Relaxed crystal structures

Sn (I41/amd), relaxed in HSE06:
{"group": "I4_1/amd", "origin": 2, "cell": {"a": 5.848, "c": 3.19}, "sites": [["Sn", "4a", 0, 0.75, 0.125]]}
